Relaxed structures from a DFT study of interstitial H in amorphous In-Ga-Zn oxide (In:Ga:Zn = 2:3:1)

They can include metastable forms and reference structures, such as a clean host or a free molecule. Learned potentials proposed many of the starting structures, and made any amorphous part.

A periodic cell (Ga36HIn24O102Zn12, charge -1), relaxed in HSE06:
175
Lattice="12.983 0 0 0 12.983 0 0 0 12.983" pbc="T T T"
O 10.376 5.508 0.013
O 0.136 4.236 0.079
Ga 8.89 4.391 0.12
O 2.886 11.619 0.051
Ga 4.804 12.083 0.142
In 2.078 9.683 0.236
O 6.604 12.284 0.424
Ga 9.901 9.006 0.612
O 5.326 9.969 0.55
In 7.586 1.049 0.749
Ga 6.197 6.255 0.826
Ga 4.977 3.319 0.901
O 0.28 12.657 0.878
Zn 1.836 3.514 1.045
Ga 11.943 5.331 0.98
Zn 7.198 10.561 1.016
O 12.535 7.102 1.137
O 4.26 0.403 1.394
O 8.773 3.012 1.355
O 11.656 2.259 1.463
O 11.244 9.804 1.627
In 2.224 12.914 1.553
O 5.832 4.754 1.787
O 3.1 8.863 1.881
O 9.321 0.187 1.981
In 2.166 6.869 2.027
O 6.343 7.632 1.969
O 9.184 8.052 1.996
Ga 4.914 8.788 2.004
O 0.736 9.961 1.955
Zn 12.227 11.46 2.013
O 1.681 1.842 2.167
Ga 10.088 1.874 2.17
O 1.57 4.911 2.398
Ga 12.315 8.471 2.407
O 4.229 2.887 2.516
O 6.807 1.639 2.635
Ga 12.866 1.65 2.651
O 11.585 5.065 2.755
Ga 5.077 1.134 2.896
O 7.751 10.653 2.915
O 8.453 5.405 3.23
O 3.833 6.579 3.236
O 12.282 0.044 3.346
In 7.774 3.42 3.306
Ga 9.052 11.958 3.335
O 0.826 7.797 3.417
O 2.46 11.817 3.392
Ga 9.384 9.06 3.502
Ga 1.693 10.084 3.523
Ga 0.195 4.6 3.57
In 4.669 4.714 3.647
Zn 7.221 6.904 3.56
O 5.242 9.253 3.771
O 5.347 12.192 3.786
O 9.651 2.432 3.88
In 10.232 6.152 3.942
O 11.108 8.113 3.946
O 0.229 2.869 4.045
O 10.158 10.654 4.017
Ga 6.306 10.695 4.082
Zn 2.292 2.357 4.157
O 4.041 1.21 4.491
Ga 3.715 12.348 4.648
O 6.221 3.641 4.658
O 8.289 8.124 4.717
O 0.277 10.685 4.721
O 8.488 12.892 4.818
O 2.52 9.213 4.929
O 5.892 6.304 5.002
In 4.174 7.8 4.953
O 3.408 3.836 5.147
O 0.407 5.573 5.118
Ga 1.002 7.376 5.192
Ga 9.685 1.252 5.284
Zn 11.563 9.827 5.281
In 0.015 12.751 5.29
O 1.54 1.117 5.597
H 8.324 4.767 5.739
O 10.81 5.255 5.699
O 6.877 10.63 5.83
O 11.105 0.358 6.029
In 5.174 2.337 5.994
O 2.576 6.78 5.952
Ga 6.831 5.133 6.232
O 0.045 8.493 6.335
O 3.458 11.668 6.325
Ga 7.48 12.292 6.302
Ga 2.715 4.997 6.404
In 7.08 8.396 6.409
O 8.956 2.368 6.532
Ga 9.883 3.96 6.64
Ga 12.568 4.746 6.582
In 1.615 10.185 6.576
O 6.493 0.823 6.686
O 5.004 8.494 6.793
O 10.675 10.535 6.941
O 11.626 3.234 7.04
Ga 1.788 2.093 7.138
O 1.375 3.926 7.113
O 0.451 11.752 7.18
O 6.108 3.739 7.295
O 3.637 1.689 7.378
O 7.285 6.57 7.438
Ga 10.628 12.296 7.509
O 8.76 12.552 7.651
O 3.87 5.448 7.75
Zn 4.551 10.191 7.837
Ga 3.793 12.873 7.773
O 12.82 6.083 7.9
Ga 12.237 7.83 7.886
O 10.413 7.881 7.917
O 2.721 9.314 8.139
O 7.959 9.257 8.116
In 7.95 1.503 8.158
O 9.481 4.695 8.206
Zn 9.076 6.529 8.248
Ga 9.77 9.581 8.202
O 5.274 11.929 8.379
O 0.811 1.473 8.541
In 4.003 7.416 8.47
In 11.779 2.138 8.789
Ga 0.671 12.596 8.825
O 11.64 12.972 8.876
In 5.053 4.301 8.994
O 2.584 12.328 8.998
O 12.745 9.035 9.181
O 9.666 2.036 9.378
O 5.215 9.102 9.444
In 0.614 5.425 9.69
Ga 7.047 9.447 9.673
O 6.797 1.098 9.814
Zn 8.89 4.091 9.85
O 2.276 7.084 9.842
O 9.955 10.3 9.845
O 12.474 3.688 10.049
In 1.696 9.078 9.98
Ga 5.99 12.445 10.01
O 6.893 4.205 10.114
O 4.969 6.204 10.067
O 4.359 2.79 10.257
O 9.086 6.252 10.323
O 7.229 11.13 10.408
O 2.221 4.587 10.639
O 0.732 11.804 10.559
In 6.998 6.228 10.81
O 12.272 6.471 10.926
In 11.708 9.806 10.894
Zn 2.828 11.838 10.887
Zn 6.197 2.514 10.989
O 7.069 8.297 11.12
Ga 9.821 1.743 11.209
Ga 2.888 3 11.283
O 4.677 12.407 11.286
Ga 10.496 6.59 11.434
O 3.199 9.627 11.356
In 9.068 11.488 11.436
O 11.655 1.602 11.495
In 3.318 6.1 11.549
O 9.218 3.406 11.62
Ga 12.878 3.017 11.71
In 5.112 8.883 11.678
O 0.548 9.246 11.832
O 1.473 2.024 11.898
O 8.823 0.502 12.035
O 10.644 8.318 12.049
O 11.104 11.457 11.984
In 12.62 12.82 11.969
Zn 0.245 7.372 12.326
O 4.934 6.967 12.64
O 7.538 5.598 12.758
O 6.186 2.414 12.876
O 3.493 3.889 12.892
O 2.096 7.086 12.929
O 8.684 10.176 12.955

A periodic cell (Ga36HIn24O102Zn12, charge -1), relaxed in r2SCAN:
175
Lattice="12.983 0 0 0 12.983 0 0 0 12.983" pbc="T T T"
O 2.906 11.745 0.035
O 0.065 4.225 0.052
Ga 8.924 4.418 0.064
O 4.712 5.147 0.111
In 2.04 9.843 0.225
Ga 4.843 12.154 0.177
O 5.326 10.095 0.502
Ga 4.727 3.316 0.639
Ga 9.918 8.981 0.559
O 6.623 12.366 0.556
In 7.586 1.15 0.817
Ga 6.167 5.95 0.924
O 0.316 12.64 0.852
Ga 11.941 5.383 0.998
Zn 7.217 10.605 0.981
Zn 1.659 3.473 1.083
O 12.582 7.14 1.129
O 4.285 0.471 1.445
O 11.722 2.27 1.448
O 8.805 3.096 1.356
In 2.236 0.03 1.573
O 11.256 9.81 1.571
O 3.097 8.815 1.709
O 6.211 7.564 1.759
O 9.345 0.238 1.923
Ga 4.908 8.829 1.882
In 2.124 6.857 1.964
O 9.21 8.021 1.966
O 0.734 9.998 2.002
Zn 12.178 11.503 1.95
Ga 10.115 1.936 2.118
O 1.646 1.864 2.339
O 4.411 3.079 2.434
O 1.495 4.893 2.367
O 6.467 4.963 2.427
Ga 12.34 8.514 2.409
O 6.885 1.701 2.788
Ga 12.814 1.692 2.773
O 11.573 5.152 2.79
Ga 5.116 1.284 2.877
O 7.788 10.652 2.883
O 3.712 6.571 3.283
Ga 9.068 12.014 3.283
O 12.249 0.05 3.375
In 7.793 3.53 3.406
O 0.804 7.739 3.423
Ga 9.337 9.132 3.424
O 2.49 11.863 3.404
Zn 7.218 6.777 3.485
Ga 0.176 4.655 3.615
Ga 1.656 10.192 3.572
In 4.72 4.785 3.653
O 5.223 9.299 3.657
O 9.731 2.463 3.835
O 5.407 12.245 3.832
O 10.186 10.71 3.942
O 8.555 5.383 3.999
O 11.123 8.238 3.968
Ga 6.322 10.708 4.045
In 10.338 6.291 4.088
Zn 2.234 2.407 4.234
O 0.127 2.934 4.152
O 4.025 1.287 4.437
O 8.238 8.167 4.597
Ga 3.766 12.403 4.644
O 0.272 10.735 4.774
O 8.503 12.911 4.787
O 6.234 3.811 4.948
In 4.179 7.873 4.903
O 2.471 9.199 4.915
O 5.812 6.437 5.012
O 3.399 3.853 5.117
Ga 9.692 1.281 5.228
O 0.598 5.571 5.17
Ga 1.105 7.435 5.214
Zn 11.527 9.877 5.262
In 12.971 12.802 5.345
O 1.521 1.186 5.654
O 10.972 5.295 5.794
O 6.904 10.622 5.8
In 5.135 2.325 6.01
O 11.084 0.43 6.073
O 2.645 6.869 6.158
In 7.099 8.383 6.322
O 0.067 8.51 6.338
O 3.435 11.72 6.323
Ga 7.483 12.305 6.268
O 8.939 2.504 6.37
Ga 2.807 5.044 6.386
Ga 6.33 5.176 6.403
O 6.434 0.798 6.596
Ga 10.072 3.924 6.643
Ga 12.7 4.778 6.634
In 1.592 10.21 6.61
O 5.031 8.561 6.76
O 10.626 10.589 6.908
O 11.762 3.241 7.098
Ga 1.785 2.131 7.212
O 0.445 11.794 7.209
O 1.529 4.008 7.267
O 7.286 6.497 7.323
O 3.631 1.715 7.418
O 4.381 5.4 7.436
O 6.257 3.5 7.504
Ga 10.535 12.35 7.529
O 8.695 12.679 7.634
Zn 4.585 10.217 7.805
Ga 3.774 12.887 7.806
O 12.883 6.106 7.94
Ga 12.274 7.833 7.892
O 10.442 7.878 7.867
In 7.79 1.745 8.012
O 9.285 4.676 8.049
O 8.004 9.16 8.094
O 2.759 9.351 8.124
Zn 9.092 6.538 8.167
Ga 9.809 9.581 8.194
In 4.056 7.405 8.376
O 5.263 11.943 8.384
O 0.787 1.491 8.583
In 11.742 2.121 8.859
Ga 0.629 12.601 8.86
O 11.585 12.977 8.897
In 5.045 4.187 9.091
O 2.561 12.413 9.07
O 12.775 9.064 9.159
O 9.57 2.101 9.276
O 5.244 9.106 9.397
Ga 7.093 9.412 9.646
O 6.785 1.139 9.748
In 0.681 5.397 9.717
Zn 8.892 4.112 9.781
O 2.364 7.028 9.751
O 10.011 10.36 9.813
O 12.355 3.775 10.03
O 4.985 6.16 10.042
In 1.722 9.039 9.955
Ga 6.055 12.462 9.984
O 6.895 4.176 10.186
O 4.294 2.671 10.295
O 9.132 6.246 10.251
O 7.253 11.103 10.385
O 0.59 11.684 10.517
O 2.268 4.486 10.677
In 7.046 6.209 10.813
O 12.315 6.502 10.88
In 11.818 9.988 10.876
Zn 2.917 11.822 10.87
Zn 6.189 2.434 11.028
Ga 9.644 1.736 11.106
O 7.071 8.278 11.108
Ga 2.673 2.731 11.165
O 3.153 9.816 11.272
O 4.772 12.419 11.302
O 11.461 1.627 11.425
Ga 10.54 6.642 11.374
In 9.098 11.515 11.43
O 1.096 1.806 11.532
In 3.424 6.038 11.549
O 9.234 3.45 11.562
In 5.083 9.039 11.588
Ga 12.659 3.047 11.687
O 0.582 9.224 11.848
In 12.682 12.972 11.923
O 8.663 0.526 11.984
O 10.681 8.378 11.974
O 11.117 11.582 12.026
Zn 0.276 7.359 12.3
H 4.608 7.51 12.382
O 7.575 5.641 12.779
O 6.198 2.493 12.908
O 3.088 2.892 12.947
O 2.084 6.895 12.857
O 8.693 10.175 12.934
O 10.399 5.565 12.963

A periodic cell (Ga36HIn24O102Zn12, charge -1), relaxed in HSE06:
175
Lattice="12.983 0 0 0 12.983 0 0 0 12.983" pbc="T T T"
O 2.914 11.753 0.049
O 0.053 4.205 0.08
Ga 8.916 4.413 0.063
O 4.725 5.156 0.107
In 2.046 9.864 0.233
Ga 4.837 12.159 0.172
O 5.32 10.094 0.502
O 6.62 12.366 0.504
Ga 4.746 3.328 0.633
Ga 9.917 9.004 0.568
In 7.579 1.137 0.786
O 0.342 12.658 0.828
Ga 6.165 5.963 0.923
Ga 11.92 5.374 0.999
Zn 7.208 10.608 0.966
Zn 1.678 3.493 1.097
O 12.526 7.132 1.133
O 8.824 3.093 1.354
O 4.292 0.465 1.458
O 11.715 2.246 1.475
In 2.248 0.031 1.583
O 11.26 9.813 1.588
O 6.223 7.579 1.734
O 3.096 8.827 1.696
O 9.335 0.223 1.936
O 9.189 8.041 1.947
Ga 4.902 8.818 1.881
Zn 12.217 11.505 1.93
In 2.149 6.863 1.989
O 0.744 10.016 1.988
Ga 10.11 1.906 2.131
O 1.663 1.867 2.333
O 4.439 3.098 2.43
O 1.492 4.911 2.391
O 6.494 4.983 2.42
Ga 12.321 8.504 2.405
O 6.892 1.691 2.729
Ga 12.835 1.68 2.771
O 11.544 5.12 2.786
Ga 5.127 1.3 2.871
O 7.75 10.664 2.874
O 3.787 6.586 3.21
In 7.816 3.523 3.342
Ga 9.039 11.989 3.281
O 12.287 0.034 3.36
O 0.811 7.786 3.4
Ga 9.315 9.097 3.429
O 2.476 11.882 3.413
Zn 7.211 6.788 3.468
Ga 0.155 4.63 3.6
Ga 1.657 10.194 3.564
In 4.751 4.787 3.663
O 5.223 9.266 3.66
O 9.717 2.446 3.842
O 5.4 12.23 3.854
O 11.094 8.184 3.968
Ga 6.3 10.687 4.045
O 10.136 10.673 3.956
O 0.149 2.919 4.146
O 8.538 5.38 4.053
In 10.353 6.225 4.133
Zn 2.269 2.408 4.231
O 4.067 1.301 4.444
O 8.152 8.203 4.575
Ga 3.76 12.418 4.646
O 0.254 10.708 4.758
O 8.492 12.901 4.782
O 6.343 3.728 4.875
In 4.164 7.85 4.898
O 2.506 9.246 4.902
O 5.756 6.335 5.002
O 3.463 3.871 5.147
O 0.42 5.605 5.138
Ga 9.689 1.26 5.225
Ga 1.031 7.403 5.178
Zn 11.507 9.868 5.248
In 0.007 12.77 5.32
O 1.538 1.143 5.612
O 6.876 10.636 5.809
O 10.901 5.274 5.874
O 11.09 0.38 6.027
In 5.162 2.361 6.026
O 2.602 6.818 5.962
Ga 6.596 5.138 6.223
In 7.096 8.428 6.34
O 0.078 8.498 6.344
O 3.461 11.716 6.323
Ga 7.465 12.316 6.25
O 8.954 2.437 6.424
Ga 2.782 5.041 6.407
O 6.481 0.846 6.645
Ga 12.67 4.76 6.649
In 1.603 10.178 6.587
Ga 10.05 3.875 6.71
O 5.028 8.521 6.765
O 10.641 10.551 6.923
O 11.736 3.226 7.142
O 1.455 3.953 7.126
Ga 1.785 2.103 7.161
O 7.422 6.51 7.157
O 0.473 11.766 7.184
O 3.63 1.701 7.383
O 6.097 3.729 7.399
Ga 10.578 12.318 7.499
O 8.724 12.609 7.612
O 3.965 5.494 7.742
Zn 4.582 10.221 7.772
Ga 3.783 12.887 7.794
Ga 12.296 7.829 7.903
O 10.467 7.868 7.899
O 12.913 6.097 7.954
In 7.912 1.59 8.076
O 9.195 4.631 8.065
O 8.004 9.153 8.118
O 2.746 9.331 8.13
Zn 9.136 6.508 8.151
Ga 9.812 9.562 8.215
O 5.271 11.952 8.381
O 0.806 1.467 8.544
In 4.012 7.462 8.474
Ga 0.654 12.583 8.832
In 11.791 2.107 8.887
O 11.614 12.969 8.859
O 2.576 12.398 9.048
In 5.012 4.302 9.084
O 12.773 9.057 9.182
O 9.618 2.069 9.308
O 5.237 9.148 9.409
Ga 7.084 9.444 9.661
O 6.795 1.142 9.759
Zn 8.847 4.107 9.809
In 0.679 5.441 9.761
O 10.014 10.349 9.825
O 2.328 7.089 9.864
O 12.398 3.774 10.034
In 1.704 9.089 9.981
Ga 6.046 12.467 9.989
O 5.006 6.245 10.126
O 6.863 4.222 10.162
O 4.293 2.748 10.263
O 9.127 6.25 10.258
O 7.275 11.136 10.372
O 0.623 11.695 10.504
O 2.247 4.525 10.723
In 7.052 6.238 10.842
O 12.303 6.505 10.919
In 11.803 9.961 10.892
Zn 2.92 11.839 10.865
Zn 6.161 2.486 10.992
Ga 9.693 1.738 11.139
O 7.051 8.308 11.115
Ga 2.695 2.772 11.165
O 3.15 9.835 11.282
O 4.762 12.445 11.298
O 11.509 1.629 11.425
Ga 10.527 6.646 11.39
In 9.116 11.521 11.43
O 1.137 1.817 11.51
O 9.207 3.432 11.568
In 3.412 6.062 11.586
In 5.064 9.027 11.599
Ga 12.71 3.05 11.687
O 0.578 9.242 11.872
In 12.712 12.961 11.906
O 8.713 0.522 11.999
O 10.662 8.382 11.983
O 11.142 11.587 11.992
Zn 0.281 7.375 12.332
H 4.577 7.545 12.453
O 7.573 5.637 12.78
O 6.202 2.494 12.884
O 3.105 2.92 12.948
O 2.069 6.87 12.905
O 8.715 10.214 12.943
O 10.388 5.547 12.955
